Relaxed surfaces of Pt5AlTi (P4/mmm)

Miller indices refer to the conventional cell with roughly a = 3.9 Å, c = 7.1 Å. A slab's termination, or an adsorbate's site, needn't be the most stable one. Unless it was free, the lattice is the bulk crystal's, which may come from another functional.

A (001) slab (4 Al, 20 Pt and 4 Ti atoms), relaxed in r2SCAN:
28
Lattice="5.5682 0 0 0 5.5682 0 0 0 28.7461" pbc="T T F"
Al 0 0 7.627
Pt 1.44 1.44 8.95
Pt 4.129 1.44 8.95
Pt 1.44 4.129 8.95
Pt 4.129 4.129 8.95
Pt 0 0 10.809
Ti 2.784 0 10.871
Ti 0 2.784 10.871
Pt 2.784 2.784 10.897
Pt 1.385 1.385 12.807
Pt 4.184 1.385 12.807
Pt 1.385 4.184 12.807
Pt 4.184 4.184 12.807
Al 0 0 14.39
Al 2.784 2.784 14.356
Pt 1.4 1.4 15.939
Pt 4.169 1.4 15.939
Pt 1.4 4.169 15.939
Pt 4.169 4.169 15.939
Pt 0 0 17.849
Ti 2.784 0 17.875
Ti 0 2.784 17.875
Pt 2.784 2.784 17.937
Pt 1.344 1.344 19.796
Pt 4.224 1.344 19.796
Pt 1.344 4.224 19.796
Pt 4.224 4.224 19.796
Al 2.784 2.784 21.119

A (001) slab (2 Al, 10 Pt and 2 Ti atoms), relaxed in r2SCAN with the first 7 atoms held:
14
Lattice="3.9373 0 0 0 3.9373 0 0 0 27.1774" pbc="T T F"
Pt 0 0 10.862
Ti 1.969 1.969 10.862
Pt 1.969 0 12.804
Pt 0 1.969 12.804
Al 0 0 14.373
Pt 1.969 0 15.942
Pt 0 1.969 15.942
Al 0 0 7.484
Pt 1.969 0 8.898
Pt 0 1.969 8.898
Pt 0 0 17.909
Ti 1.969 1.969 17.89
Pt 1.969 0 19.725
Pt 0 1.969 19.725

A (112) slab (5 Al, 25 Pt and 5 Ti atoms), relaxed in r2SCAN:
35
Lattice="5.5682 0 0 0 8.9626 0 0 0 23.6589" pbc="T T F"
Al 2.784 1.007 7.444
Pt 1.349 3.186 7.383
Pt 4.219 3.186 7.383
Pt 0 5.486 7.398
Pt 1.398 7.844 7.62
Pt 4.17 7.844 7.62
Ti 2.784 5.546 7.686
Pt 1.389 1.363 9.508
Pt 4.179 1.363 9.508
Ti 0 3.773 9.583
Al 0 8.257 9.624
Pt 2.784 3.736 9.653
Pt 1.378 6.142 9.824
Pt 4.19 6.142 9.824
Pt 1.39 8.633 11.698
Pt 4.178 8.633 11.698
Pt 0 2.044 11.829
Ti 2.784 2.044 11.829
Al 2.784 6.525 11.829
Pt 1.39 4.418 11.961
Pt 4.178 4.418 11.961
Pt 1.378 6.908 13.835
Pt 4.19 6.908 13.835
Pt 2.784 0.351 14.006
Al 0 4.793 14.035
Ti 0 0.315 14.076
Pt 1.389 2.725 14.151
Pt 4.179 2.725 14.151
Pt 1.398 5.206 16.039
Pt 4.17 5.206 16.039
Ti 2.784 7.504 15.973
Al 2.784 3.081 16.215
Pt 1.349 0.901 16.276
Pt 4.219 0.901 16.276
Pt 0 7.565 16.261

A (113) slab (12 Al, 60 Pt and 12 Ti atoms), relaxed in r2SCAN:
84
Lattice="5.5682 0 0 0 21.8252 0 0 0 25.4507" pbc="T T F"
Al 0 2.58 7.519
Pt 1.461 4.54 7.7
Pt 4.107 4.54 7.7
Pt 1.387 15.382 7.778
Pt 4.181 15.382 7.778
Pt 2.784 6.774 8.17
Pt 0 17.571 8.186
Ti 0 6.718 8.476
Ti 2.784 17.597 8.537
Pt 1.382 8.982 8.889
Pt 4.186 8.982 8.889
Pt 1.399 19.807 8.855
Pt 4.169 19.807 8.855
Al 2.784 0.069 9.046
Al 0 11.075 9.082
Pt 1.422 2.158 9.414
Pt 4.146 2.158 9.414
Pt 1.417 13.148 9.461
Pt 4.152 13.148 9.461
Pt 0 4.466 10.034
Ti 2.784 4.543 9.983
Ti 0 15.467 9.997
Pt 2.784 15.397 10.077
Pt 1.407 6.807 10.67
Pt 4.161 6.807 10.67
Pt 1.373 17.735 10.731
Pt 4.195 17.735 10.731
Al 2.784 8.921 10.916
Al 0 19.856 10.915
Pt 1.396 0.078 11.202
Pt 4.172 0.078 11.202
Pt 1.397 10.989 11.198
Pt 4.171 10.989 11.198
Pt 2.784 2.384 11.83
Pt 0 13.268 11.837
Ti 0 2.375 11.853
Ti 2.784 13.276 11.856
Pt 1.392 4.681 12.43
Pt 4.176 4.681 12.43
Pt 1.389 15.587 12.448
Pt 4.179 15.587 12.448
Al 0 6.788 12.695
Al 2.784 17.684 12.755
Pt 1.395 8.885 13.003
Pt 4.173 8.885 13.003
Pt 1.392 19.792 13.02
Pt 4.176 19.792 13.02
Pt 0 0.263 13.62
Ti 2.784 0.272 13.597
Ti 0 11.196 13.595
Pt 2.784 11.204 13.614
Pt 1.388 2.569 14.249
Pt 4.18 2.569 14.249
Pt 1.387 13.484 14.253
Pt 4.181 13.484 14.253
Al 2.784 4.616 14.536
Al 0 15.551 14.535
Pt 1.411 6.737 14.72
Pt 4.157 6.737 14.72
Pt 1.377 17.665 14.781
Pt 4.192 17.665 14.781
Pt 0 9.075 15.373
Pt 2.784 20.006 15.417
Ti 2.784 9.005 15.454
Ti 0 19.93 15.467
Pt 1.362 0.489 16.037
Pt 4.206 0.489 16.037
Pt 1.367 11.324 15.99
Pt 4.201 11.324 15.99
Al 0 2.578 16.405
Al 2.784 13.397 16.369
Pt 1.385 4.665 16.596
Pt 4.183 4.665 16.596
Pt 1.402 15.49 16.562
Pt 4.166 15.49 16.562
Ti 0 6.875 16.913
Ti 2.784 17.754 16.974
Pt 2.784 6.901 17.264
Pt 0 17.698 17.28
Pt 1.397 9.09 17.672
Pt 4.171 9.09 17.672
Pt 1.323 19.932 17.75
Pt 4.245 19.932 17.75
Al 2.784 0.067 17.932

A (111) slab (8 Al, 40 Pt and 8 Ti atoms), relaxed in r2SCAN:
56
Lattice="5.5682 0 0 0 15.1095 0 0 0 25.0527" pbc="T T F"
Pt 1.406 0.948 7.86
Pt 4.162 0.948 7.86
Al 0 2.906 8.001
Pt 1.446 8.955 8.342
Pt 4.122 8.955 8.342
Pt 2.784 13.848 8.583
Pt 0 6.702 8.673
Ti 0 13.978 8.747
Ti 2.784 6.794 8.93
Pt 1.401 4.475 9.214
Pt 4.168 4.475 9.214
Pt 1.447 11.649 9.165
Pt 4.122 11.649 9.165
Al 2.784 2.297 9.565
Al 0 9.851 10.133
Pt 1.414 0.263 10.535
Pt 4.154 0.263 10.535
Pt 1.382 7.874 10.871
Pt 4.186 7.874 10.871
Pt 0 12.992 11.091
Ti 2.784 12.997 11.086
Ti 0 5.563 11.217
Pt 2.784 5.534 11.366
Pt 1.412 3.129 11.635
Pt 4.156 3.129 11.635
Pt 1.394 10.781 11.97
Pt 4.175 10.781 11.97
Al 0 1.183 12.347
Al 2.784 8.797 12.706
Pt 1.39 14.308 13.082
Pt 4.178 14.308 13.082
Pt 1.372 6.851 13.417
Pt 4.196 6.851 13.417
Pt 0 4.445 13.687
Ti 2.784 4.416 13.836
Ti 0 12.092 13.966
Pt 2.784 12.097 13.962
Pt 1.402 2.105 14.182
Pt 4.166 2.105 14.182
Pt 1.37 9.717 14.518
Pt 4.198 9.717 14.518
Al 2.784 0.129 14.92
Al 0 7.682 15.488
Pt 1.384 5.504 15.839
Pt 4.185 5.504 15.839
Pt 1.337 13.44 15.888
Pt 4.231 13.44 15.888
Ti 0 3.186 16.123
Ti 2.784 11.111 16.305
Pt 2.784 3.278 16.38
Pt 0 11.241 16.47
Pt 1.338 1.025 16.71
Pt 4.23 1.025 16.71
Al 2.784 7.073 17.052
Pt 1.378 9.031 17.192
Pt 4.19 9.031 17.192
